Relaxed structures: amorphous Si91Zr9 oxynitride with 50% N

A learned potential made each cell by melting and quenching, and DFT then relaxed it at 0 K.

A cell of the glass, with its volume free (N32O32Si36Zr4), relaxed in r2SCAN+rVV10:
104
Lattice="10.866 0 0 0 10.866 0 0 0 10.866" pbc="T T T"
O 3.744 0.245 0.006
Si 5.372 6.277 0.016
O 10.595 8.698 0.027
N 9.275 6.5 0.149
N 8.86 0.205 0.42
N 4.515 4.836 0.498
Si 0.887 9.735 0.466
Si 1.079 3.148 0.615
Si 7.614 9.955 0.645
N 10.768 1.98 0.671
Si 10.601 5.548 0.739
O 4.778 7.636 0.725
N 6.768 5.59 0.832
O 6.256 10.856 0.807
O 1.098 6.349 1.029
N 2.196 8.867 1.222
Si 9.769 1.031 1.549
Si 8.279 6.044 1.472
Si 3.79 8.376 1.804
O 0.126 10.48 1.89
Si 5.381 4.4 2.012
Si 1.544 7.474 2.044
O 7.317 9.024 2.002
O 6.805 3.397 2.135
O 1.582 3.678 2.058
N 9.677 5.1 2.11
O 4.279 3.259 2.483
O 4.732 9.434 2.635
N 3.019 7.12 2.797
O 0.194 7.917 2.87
N 8.845 1.525 2.953
Si 2.764 3.193 3.069
N 7.927 6.486 3.12
Si 6.285 9.412 3.212
Si 10.844 9.476 3.237
Si 7.736 2.829 3.391
N 5.213 5.594 3.361
N 2.424 1.692 3.654
Si 9.181 5.447 3.739
O 9.334 9.756 3.671
Si 6.43 6.657 3.78
Si 3.552 5.938 3.93
O 6.975 10.669 3.975
Si 8.568 0.268 4.115
O 8.487 4.037 4.137
N 2.681 4.478 4.227
N 1.172 9.937 4.302
N 6.182 8.165 4.438
Si 1.919 0.548 4.585
O 6.796 2.324 4.611
N 9.761 6.114 5.193
O 3.563 6.654 5.367
N 9.311 0.697 5.625
N 0.103 3.476 5.591
Si 1.802 4.044 5.643
Si 1.037 9.587 6.028
Si 10.557 5.037 6.232
Si 6.298 8.355 6.181
N 1.832 0.349 6.269
Si 6.866 2.206 6.265
O 10.429 9.002 6.309
Si 9.966 2.203 6.367
N 1.333 5.546 6.44
O 7.843 9.153 6.361
Si 2.454 6.796 6.566
N 2.136 8.486 6.606
N 6.874 0.559 6.681
N 2.677 3.068 6.71
N 8.409 2.909 6.792
N 6.9 6.9 6.839
Zr 9.085 7.484 6.759
N 4.985 9.157 6.845
Si 8.36 10.7 6.864
N 5.346 2.457 6.973
O 4.939 5.061 6.979
Si 1.797 1.717 7.361
Si 4.232 3.629 7.371
Zr 5.038 0.374 7.487
O 9.655 5.079 7.629
Si 3.56 8.609 7.6
N 0.136 1.867 7.752
Si 6.069 5.836 7.919
O 3.393 7.001 7.931
Si 8.523 3.929 8.165
O 9.009 10.744 8.32
O 2.918 1.237 8.51
N 7.076 4.666 8.644
O 9.564 7.702 8.618
O 3.359 9.678 8.79
O 3.876 3.934 8.921
O 5.799 0.151 9.225
O 5.525 6.597 9.302
Zr 9.974 1.185 9.572
N 8.753 2.956 9.578
Si 2.69 0.051 9.654
N 1.105 10.795 10.077
Si 9.323 7.973 10.179
O 7.91 8.767 10.417
Si 3.969 3.464 10.453
Zr 7.071 3.641 10.472
Si 5.285 0.742 10.638
N 5.338 2.422 10.61
O 0.333 4.373 10.672
O 2.507 2.801 10.758

A cell of the glass, with its volume free (N30O31Si35Zr3), relaxed in r2SCAN+rVV10:
99
Lattice="10.7982 0 0 0 10.7982 0 0 0 10.7982" pbc="T T T"
N 4.669 1.865 0.092
Si 1.937 4.944 0.228
N 8.426 5.326 0.318
N 4.109 7.433 0.307
N 5.866 4.348 0.527
Si 8.098 7.017 0.523
Si 6.189 2.591 0.559
Si 0.103 8.521 0.606
N 5.367 10.017 0.627
O 0.383 5.089 0.658
O 9.511 7.748 0.82
Si 3.902 9.051 0.83
Si 0.307 0.777 1.058
O 10.745 10.016 1.162
N 3.028 5.004 1.449
O 1.208 7.661 1.431
O 9.833 1.639 1.518
Zr 5.046 5.866 1.579
N 6.846 7.173 1.622
N 6.967 1.502 1.695
Si 5.959 0.107 1.984
O 1.667 0.994 1.989
N 3.072 9.316 2.397
O 4.518 0.742 2.528
Si 8.548 1.757 2.542
Si 2.977 0.232 2.755
Si 1.912 8.059 2.851
Si 7.085 8.137 2.959
Si 2.83 4.999 3.14
N 6.673 9.828 3.055
N 8.592 3.221 3.279
O 8.672 8.115 3.395
N 4.628 5.062 3.53
O 8.916 0.535 3.621
N 2.602 6.694 3.585
O 0.664 8.835 3.62
N 1.944 3.803 3.902
Si 1.618 2.258 4.207
N 5.843 7.796 4.19
Si 10.031 8.372 4.249
N 2.79 1.024 4.279
O 5.185 2.572 4.574
Si 6.051 9.48 4.619
Si 8.42 3.853 4.718
Si 5.367 4.181 4.818
O 10.325 6.86 4.786
Si 9.726 0.435 5.031
Si 4.31 1.26 5.037
N 0.241 1.676 4.997
Zr 4.218 6.822 4.958
O 4.992 10.596 5.007
O 6.982 4.47 5.065
N 9.707 9.526 5.487
O 3.172 8.305 5.831
N 9.606 4.066 5.938
O 7.06 9.364 5.858
N 4.672 5.041 6.127
Si 10.284 2.524 6.338
N 9.079 1.3 6.357
Zr 10.269 6.053 6.49
O 4.164 1.544 6.61
Si 8.446 8.971 6.602
N 8.641 7.323 7.109
Si 2.274 8.394 7.136
N 1.063 7.158 7.324
O 6.764 1.514 7.405
O 2.542 4.092 7.377
Si 4.153 4.548 7.638
Si 8.178 0.78 7.688
O 1.709 9.89 7.68
Si 5.212 1.66 7.828
N 0.318 2.546 7.879
O 8.301 9.967 7.872
Si 1.868 2.998 8.383
N 4.859 3.232 8.524
Si 8.344 6.619 8.632
N 3.179 8.247 8.599
O 7.409 5.231 8.724
O 5.078 0.335 8.788
O 2.812 1.71 8.807
O 4.267 5.77 8.754
O 8.946 1.249 9.023
Si 0.68 7.066 8.978
N 10.057 6.055 9.064
Si 2.109 9.476 9.248
Si 10.279 2.047 9.329
Si 3.565 6.968 9.576
Si 3.738 2.751 9.795
O 1.966 6.246 9.846
O 7.731 7.566 9.797
N 0.667 8.583 9.791
O 9.888 3.44 9.999
N 2.292 3.666 9.986
O 7.302 2.847 10.144
Si 7.211 4.482 10.205
Si 4.546 0.219 10.305
O 0.492 1.195 10.287
Si 9.924 4.955 10.466
N 3.039 10.166 10.496

A cell of the glass, with its volume free (N30O29Si34Zr3), relaxed in r2SCAN+rVV10:
96
Lattice="10.5335 0 0 0 10.5335 0 0 0 10.5335" pbc="T T T"
N 8.63 7.893 0.022
N 2.913 5.743 0.212
O 2.799 9.767 0.179
O 2.352 1.619 0.287
N 0.201 5.918 0.331
N 6.875 1.927 0.54
O 6.562 6.123 0.532
N 4.644 3.419 0.775
Si 4.18 4.913 0.911
Si 10.037 7.389 0.931
O 0.589 8.596 0.878
Si 6.377 0.272 0.986
O 10.48 1.554 1.063
N 9.255 3.714 1.119
Si 3.147 0.487 1.215
Si 1.593 5.479 1.241
O 4.78 0.322 1.486
Si 7.708 3.054 1.599
O 1.337 3.893 1.609
Si 0.059 2.959 1.952
Si 6.363 5.82 2.147
N 7.473 10.034 2.079
O 7.002 4.347 2.269
N 4.669 5.776 2.286
Si 8.681 0.513 2.605
N 9.842 7.08 2.642
N 2.395 0.378 2.744
N 1.955 6.13 2.825
N 8.079 2.037 2.916
O 6.956 6.977 3.076
Zr 8.345 8.365 3.322
N 9.951 10.279 3.282
O 0.374 2.309 3.394
Si 3.514 5.712 3.532
Si 0.808 0.705 3.554
Si 0.556 6.553 3.742
O 3.701 4.218 4.214
Si 3.18 0.337 4.294
Si 7.487 2.16 4.528
O 6.277 3.246 4.561
O 3.808 6.823 4.639
N 4.343 1.501 4.781
O 0.421 5.231 4.783
O 0.612 7.735 4.88
N 4.263 9.597 4.869
N 1.645 0.579 5.05
Si 4.692 3.159 4.968
O 8.845 2.624 5.236
N 7.05 0.66 5.313
O 8.589 8.395 5.27
Si 5.349 0.284 5.539
Si 4.14 8.059 5.588
Si 9.969 8.01 6.029
O 5.575 7.777 6.312
Si 0.21 5.237 6.395
O 4.668 3.461 6.544
Si 1.481 1.111 6.645
O 2.882 7.977 6.687
Si 9.216 2.509 6.798
O 7.202 5.62 6.906
N 9.781 6.558 6.895
O 1.899 2.656 6.955
N 0.155 9.194 6.99
Si 7.251 0.518 7.14
N 10.323 1.254 7.107
N 9.653 4.108 7.09
N 5.616 0.067 7.233
O 1.528 5.155 7.432
Si 1.789 8.981 7.44
N 2.494 0.016 7.545
O 7.844 2.003 7.548
Si 6.101 6.734 7.451
Si 8.664 5.428 7.586
N 4.781 5.819 7.948
Si 4.709 4.147 7.981
Si 9.979 10.39 8.023
Si 1.752 3.684 8.202
N 8.297 10.027 8.184
O 3.265 3.856 8.74
N 7.027 7.486 8.695
Zr 4.236 10.177 8.72
O 5.887 3.495 8.89
Zr 3.155 6.743 8.91
N 1.632 8.184 8.928
O 4.389 8.222 9.127
N 8.61 5.234 9.316
Si 7.654 8.934 9.391
N 0.39 0.099 9.496
N 0.567 3.272 9.46
O 4.712 1.293 9.618
Si 7.681 6.538 9.97
Si 1.314 9.278 10.146
Si 0.824 1.645 10.213
Si 5.507 2.582 10.195
Si 9.905 4.499 10.242
O 6.484 9.821 10.168

A cell of the glass, with its volume free (N32O32Si36Zr4), relaxed in r2SCAN+rVV10:
104
Lattice="10.9707 0 0 0 10.9707 0 0 0 10.9707" pbc="T T T"
Si 4.996 6.315 0.064
O 10.395 8.268 0.104
O 2.012 7.81 0.358
O 8.358 6.81 0.539
Si 7.646 2.971 0.646
Si 4.521 3.289 0.581
O 5.018 4.84 0.731
Si 0.796 8.905 0.662
N 9.364 2.294 0.79
N 4.181 9.89 0.767
Si 5.95 10.309 0.904
O 4.484 7.16 1.326
Si 1.89 2.347 1.473
N 3.454 2.641 1.712
N 6.526 0.617 1.81
Si 4.33 8.609 1.94
O 7.463 3.602 2.141
Si 8.412 6.649 2.135
N 0.677 9.242 2.302
Si 10.029 1.802 2.362
N 5.926 9.129 2.419
O 0.716 2.01 2.494
O 9.33 5.354 2.481
O 9.73 0.245 2.566
O 6.87 6.555 2.862
N 8.749 8.12 2.901
O 3.227 8.429 3.125
Si 8.544 4.127 3.258
Si 6.189 10.841 3.269
Si 7.16 8.448 3.478
Si 1.807 9.087 3.514
Zr 9.95 9.573 3.637
N 9.541 2.803 3.718
N 7.505 10.07 4.215
O 2.172 10.443 4.322
N 4.979 10.932 4.381
O 4.759 5.873 4.5
N 7.8 4.927 4.574
Si 6.406 6.045 4.563
O 0.681 8.375 4.595
O 6.531 7.737 4.893
Si 3.513 0.002 5.135
O 9.565 0.552 5.196
O 2.045 6.349 5.287
Si 9.689 2.19 5.367
Si 3.553 5.712 5.652
Si 8.343 10.546 5.72
N 2.935 1.464 5.803
O 5.678 2.427 5.817
Si 1.041 7.471 5.946
N 3.383 4.109 6.081
N 9.088 9.142 6.146
N 8.289 2.804 6.161
Si 7.858 4.488 6.231
Zr 5.851 9.582 6.161
Si 4.116 2.627 6.277
N 0.124 2.295 6.416
O 6.528 5.519 6.359
N 3.907 10.02 6.521
N 7.149 0.247 6.669
Si 6.935 1.895 6.754
Si 1.634 1.409 6.911
O 1.936 8.403 6.856
N 10.628 7.116 6.974
N 3.926 6.335 7.211
O 0.731 4.803 7.622
Si 9.596 8.468 7.585
Si 2.716 9.575 7.604
O 8.536 4.911 7.674
Si 0.291 3.249 7.845
N 1.566 10.903 7.815
O 4.253 2.592 7.9
N 6.143 8.626 7.909
Zr 5.724 6.592 7.985
Zr 3.45 4.456 8.2
O 6.843 2.404 8.285
N 1.785 2.541 8.269
Si 0.181 6.185 8.297
O 10.679 9.27 8.522
O 5.494 4.621 8.864
O 1.506 6.778 8.959
N 8.512 8.1 9.008
N 10.159 3.227 9.124
Si 0.467 10.531 9.138
Si 9.076 4.539 9.211
N 3.189 8.995 9.179
O 10.364 0.705 9.548
Si 6.412 3.398 9.469
Si 6.86 8.519 9.462
N 10.037 5.926 9.57
Si 2.493 2.122 9.763
Si 2.619 7.5 9.836
O 3.367 0.762 9.904
O 3.663 6.243 9.991
N 6.115 7.092 10.067
O 3.478 3.388 10.17
N 7.831 4.05 10.228
Si 9.335 7.315 10.309
Si 10.451 2.105 10.4
Si 3.075 10.213 10.444
O 6.721 9.773 10.537
N 1.323 10.204 10.631
N 1.178 2.249 10.904
N 5.998 2.589 10.944

A cell of the glass, with its volume free (N30O31Si35Zr3), relaxed in r2SCAN+rVV10:
99
Lattice="10.7343 0 0 0 10.7343 0 0 0 10.7343" pbc="T T T"
Si 9.577 6.94 0.018
Si 1.985 6.372 0.091
Si 9.408 4.096 0.385
N 8.639 5.657 0.653
O 2.284 0.739 0.795
O 8.354 2.94 0.768
O 6.351 10.236 0.797
Si 6.95 5.982 0.937
O 1.82 7.84 0.913
Si 5.487 8.72 0.868
Si 6.75 2.915 1.043
O 2.352 5.18 1.14
N 9.658 8.159 1.201
O 0 3.891 1.343
N 3.961 9.237 1.346
O 6.348 4.507 1.362
N 6.316 7.462 1.82
Si 0.477 7.859 1.884
Si 1.083 4.844 2.112
Si 6.837 0.042 2.307
Si 2.414 1.188 2.357
N 6.606 1.746 2.38
N 0.405 6.346 2.547
O 8.376 10.279 2.527
O 2.481 2.778 2.711
Si 9.212 8.883 2.734
O 3.856 0.668 2.909
Si 4.114 9.8 2.965
N 0.157 8.892 3.167
N 1.193 0.569 3.331
N 5.849 9.7 3.272
Si 6.528 8.097 3.55
O 5.377 3.67 3.715
Si 6.624 2.627 3.844
N 1.363 4.64 3.814
N 8.225 8.006 3.889
O 8.091 3.405 4.014
O 6.786 5.985 3.997
N 2.98 9.05 4.019
Si 1.37 9.7 4.012
Si 1.926 3.179 4.209
Si 0.52 6.086 4.227
O 4.21 6.051 4.339
Si 5.469 5.08 4.504
Si 8.184 6.513 4.802
Si 0.544 1.117 4.874
N 9.702 5.755 4.863
O 9.665 1.454 4.979
O 5.914 8.067 5.225
N 1.388 7.08 5.276
N 6.864 1.86 5.364
Si 8.534 2.544 5.371
N 1.51 2.331 5.503
Zr 3.499 7.538 5.476
N 0.686 10.236 5.47
O 5.672 4.575 6.02
O 4.36 0.701 6.308
Si 9.387 5.185 6.457
N 7.854 6.037 6.468
Si 5.932 1.132 6.565
N 9.061 3.515 6.675
Si 5.97 8.898 6.734
Si 1.123 6.776 6.927
N 4.258 8.923 6.958
Si 0.718 9.852 7.059
N 6.775 10.434 7.082
O 2.697 6.225 7.201
Si 6.451 5.318 7.258
N 10.71 5.614 7.432
Si 3.665 10.438 7.445
N 0.823 8.244 7.69
O 2.064 10.603 7.679
O 6.763 8.062 7.896
N 9.953 10.103 7.882
O 5.554 1.954 7.963
N 5.09 6.199 7.967
Si 8.407 10.724 8.107
Si 8.524 3.198 8.311
N 8.107 1.589 8.43
N 7.011 4.14 8.411
Si 3.458 5.445 8.548
O 4.256 4.031 8.939
O 1.932 4.608 8.924
Si 10.46 8.798 8.934
Si 5.656 3.253 9.005
Si 0.347 4.943 8.974
Si 5.85 7.295 9.015
O 4.115 10.674 9.059
N 9.767 3.893 9.408
O 9.289 7.755 9.357
Zr 6.226 0.462 9.52
O 7.825 10.038 9.475
O 3.212 6.583 9.793
O 5.275 8.5 9.983
O 0.742 9.452 10.029
O 6.54 6.398 10.162
N 0.366 6.162 10.263
N 5.923 2.348 10.433
Zr 2.658 9.868 10.502

A cell of the glass, with its volume free (N32O32Si36Zr4), relaxed in r2SCAN+rVV10:
104
Lattice="10.9602 0 0 0 10.9602 0 0 0 10.9602" pbc="T T T"
O 10.414 2.295 0.321
N 4.706 8.273 0.357
O 1.666 0.869 0.457
N 0.07 5.145 0.489
Si 6.029 7.112 0.471
O 10.006 10.736 0.478
Zr 9.107 6.351 0.644
O 10.451 8.041 0.627
Si 0.08 0.904 0.904
N 5.532 5.459 0.989
N 7.409 7.485 1.38
Zr 1.414 7.541 1.576
O 1.384 9.515 1.898
Si 4.445 8.873 2.059
Si 0.338 5.1 2.249
O 3.914 10.433 2.24
N 7.8 4.998 2.45
N 0.036 0.806 2.592
O 10.734 3.629 2.57
Si 5.977 4.815 2.587
N 1.86 5.695 2.639
N 10.132 6.343 2.65
N 3.346 7.739 2.64
Si 7.378 8.24 2.873
N 5.913 9.041 2.991
N 6.35 3.189 3.151
Si 0.898 10.391 3.168
O 8.58 9.305 3.29
Si 10.652 2.246 3.404
Si 8.04 3.62 3.499
Si 3.24 6.291 3.515
Si 8.726 5.969 3.565
Si 3.597 0.03 3.74
N 8.933 2.186 3.699
N 4.77 5.308 3.78
O 0.126 9.218 4.026
N 3.879 1.709 4.141
N 2.01 0.096 4.223
N 6.522 0.653 4.203
N 7.599 7.098 4.194
Si 5.549 2.128 4.278
O 0.936 2.537 4.403
Si 5.951 9.992 4.433
Si 9.601 9.408 4.573
Si 8.13 1.052 4.693
N 8.925 4.699 4.681
Si 2.238 1.701 4.88
O 4.405 10.107 4.854
O 2.848 6.527 5.121
N 9.355 10.927 5.251
Si 4.712 4.512 5.397
O 0.681 5.302 5.386
O 3.11 4.028 5.494
O 6.784 9.19 5.581
N 5.782 3.172 5.702
Si 10.16 4.781 5.838
Si 7.602 7.781 5.793
N 9.335 8.246 5.841
Si 2.19 5.316 6.024
N 7.849 1.545 6.32
O 1.996 1.661 6.482
O 10.4 3.341 6.457
O 4.883 5.428 6.741
Si 9.062 0.502 6.871
Si 10.37 7.44 6.866
Si 6.842 2.687 7.035
N 9.872 5.874 7.145
N 7.115 7.091 7.296
O 1.165 10.32 7.311
Si 0.998 0.962 7.554
O 8.371 10.288 7.731
N 10.253 1.296 7.781
N 2.357 5.337 7.763
N 0.714 7.736 7.805
Si 9.768 3.001 7.919
N 8.087 3.6 7.874
O 5.846 2.015 8.187
Si 4.048 5.488 8.174
Si 5.952 7.628 8.446
Zr 8.198 5.583 8.533
Si 1.287 9.202 8.477
O 6.116 9.256 8.64
N 4.341 7.123 8.707
O 1.632 1.375 8.939
Si 7.657 9.616 8.952
N 10.588 3.944 9.09
Zr 0.646 5.882 9.089
O 2.758 9.191 9.22
N 4.971 4.425 9.268
Si 5.13 2.677 9.478
O 9.639 6.55 9.597
O 0.215 9.571 9.602
O 6.599 6.927 9.833
O 3.899 1.805 10.04
Si 3.513 7.951 9.997
N 8.435 9.054 10.194
Si 2.313 1.835 10.288
O 7.756 4.907 10.501
O 1.803 3.346 10.628
O 2.19 7.075 10.554
Si 0.161 3.616 10.672
Si 6.139 4.504 10.661
Si 9.995 9.331 10.675
O 6.133 2.873 10.774
